Relaxed structures: Fm-3m KCl(100) on Fm-3m KI(100)

5 cells of KCl(100) on 4 of KI(100), with [031] along [011]; the film is strained by +0.5% and +0.5% in the plane and +0.1% along its normal. The learned potential PET-MAD placed the film on the substrate, for up to three pairs of terminations. DFT then relaxed up to 6 Å on each side of the interface, with the rest of the substrate held and the rest of the film rigid, and the same atoms of each slab alone.

The interface (30 Cl, 24 I and 54 K atoms), relaxed in r2SCAN+rVV10:
108
Lattice="9.9177 0 0 0 9.9177 0 0 0 50.4" pbc="T T F"
I 0.001 0.001 6.952
I 4.96 0.001 6.952
K 2.482 2.482 6.986
K 7.441 2.482 6.986
I 0.001 4.96 6.952
I 4.96 4.96 6.952
K 2.482 7.441 6.986
K 7.441 7.441 6.986
K 0.012 0.009 10.458
K 4.971 0.009 10.458
I 2.476 2.48 10.474
I 7.435 2.48 10.474
K 0.012 4.968 10.458
K 4.971 4.968 10.458
I 2.476 7.439 10.474
I 7.435 7.439 10.474
I 0 0 13.971
I 4.959 0 13.971
K 2.479 2.479 13.971
K 7.438 2.479 13.971
I 0 4.959 13.971
I 4.959 4.959 13.971
K 2.479 7.438 13.971
K 7.438 7.438 13.971
K 0 0 17.478
K 4.959 0 17.478
I 2.479 2.479 17.478
I 7.438 2.479 17.478
K 0 4.959 17.478
K 4.959 4.959 17.478
I 2.479 7.438 17.478
I 7.438 7.438 17.478
K 2.48 2.467 20.943
K 7.436 7.426 20.929
K 7.416 2.478 20.997
I 9.909 4.947 20.991
I 4.952 4.961 20.987
K 2.469 7.428 21.001
I 4.953 9.894 20.986
I 9.897 9.914 20.987
I 2.511 2.424 24.362
I 7.435 7.413 24.37
K 9.79 0.037 24.486
I 7.417 2.489 24.499
K 5.029 4.926 24.52
K 0.043 5.017 24.521
I 2.442 7.415 24.501
K 4.913 9.775 24.5
Cl 6.107 4.658 27.73
Cl 8.43 0.449 27.783
Cl 0.226 6.358 27.758
K 7.29 7.516 27.849
Cl 4.431 8.685 27.753
K 5.309 1.716 27.868
K 9.141 3.415 27.903
K 3.174 5.617 27.889
K 1.471 9.463 27.899
Cl 2.27 2.597 28.094
K 8.299 0.543 30.947
Cl 5.328 1.591 30.944
K 6.248 4.565 30.941
K 0.308 6.491 30.943
K 4.334 8.543 30.938
K 2.31 2.567 31.047
Cl 9.203 3.53 30.965
Cl 3.293 5.584 30.956
Cl 7.279 7.509 30.958
Cl 1.35 9.454 30.956
Cl 8.254 0.578 34.078
K 5.278 1.57 34.078
Cl 2.303 2.562 34.078
K 9.245 3.554 34.078
Cl 6.27 4.545 34.078
K 3.295 5.537 34.078
Cl 0.32 6.529 34.078
K 7.262 7.521 34.078
Cl 4.287 8.513 34.078
K 1.311 9.504 34.078
K 8.254 0.578 37.202
Cl 5.278 1.57 37.202
K 2.303 2.562 37.202
Cl 9.245 3.554 37.202
K 6.27 4.545 37.202
Cl 3.295 5.537 37.202
K 0.32 6.529 37.202
Cl 7.262 7.521 37.202
K 4.287 8.513 37.202
Cl 1.311 9.504 37.202
Cl 8.25 0.576 40.328
K 5.291 1.577 40.329
Cl 2.299 2.559 40.328
K 9.258 3.561 40.329
Cl 6.266 4.543 40.328
K 3.307 5.544 40.329
Cl 0.316 6.526 40.328
K 7.274 7.528 40.329
Cl 4.283 8.51 40.328
K 1.324 9.511 40.329
K 8.256 0.577 43.43
Cl 5.279 1.566 43.448
K 2.305 2.561 43.43
Cl 9.247 3.55 43.448
K 6.272 4.544 43.43
Cl 3.296 5.533 43.448
K 0.322 6.528 43.43
Cl 7.263 7.517 43.448
K 4.289 8.511 43.43
Cl 1.312 9.5 43.448

The strained slab of Fm-3m KCl(100) alone (30 Cl and 30 K atoms), relaxed in r2SCAN+rVV10:
60
Lattice="9.9177 0 0 0 9.9177 0 0 0 28.8" pbc="T T F"
Cl 8.256 0.578 6.597
K 5.284 1.579 6.625
Cl 2.305 2.562 6.599
K 9.246 3.547 6.629
Cl 6.274 4.547 6.596
K 3.293 5.541 6.626
Cl 0.321 6.529 6.597
K 7.269 7.523 6.621
Cl 4.291 8.511 6.597
K 1.324 9.503 6.63
K 8.264 0.573 9.71
Cl 5.283 1.567 9.714
K 2.312 2.56 9.715
Cl 9.251 3.549 9.714
K 6.275 4.543 9.71
Cl 3.298 5.533 9.714
K 0.324 6.523 9.711
Cl 7.266 7.517 9.71
K 4.295 8.512 9.709
Cl 1.316 9.502 9.715
Cl 8.254 0.578 12.833
K 5.278 1.57 12.833
Cl 2.303 2.562 12.833
K 9.245 3.554 12.833
Cl 6.27 4.545 12.833
K 3.295 5.537 12.833
Cl 0.32 6.529 12.833
K 7.262 7.521 12.833
Cl 4.287 8.513 12.833
K 1.311 9.504 12.833
K 8.254 0.578 15.958
Cl 5.278 1.57 15.958
K 2.303 2.562 15.958
Cl 9.245 3.554 15.958
K 6.27 4.545 15.958
Cl 3.295 5.537 15.958
K 0.32 6.529 15.958
Cl 7.262 7.521 15.958
K 4.287 8.513 15.958
Cl 1.311 9.504 15.958
Cl 8.25 0.576 19.083
K 5.291 1.577 19.084
Cl 2.299 2.559 19.083
K 9.258 3.561 19.084
Cl 6.266 4.543 19.083
K 3.307 5.544 19.084
Cl 0.316 6.526 19.083
K 7.274 7.528 19.084
Cl 4.283 8.51 19.083
K 1.324 9.511 19.084
K 8.256 0.577 22.185
Cl 5.279 1.566 22.204
K 2.305 2.561 22.185
Cl 9.247 3.55 22.204
K 6.272 4.544 22.185
Cl 3.296 5.533 22.204
K 0.322 6.528 22.185
Cl 7.263 7.517 22.204
K 4.289 8.511 22.185
Cl 1.312 9.5 22.204
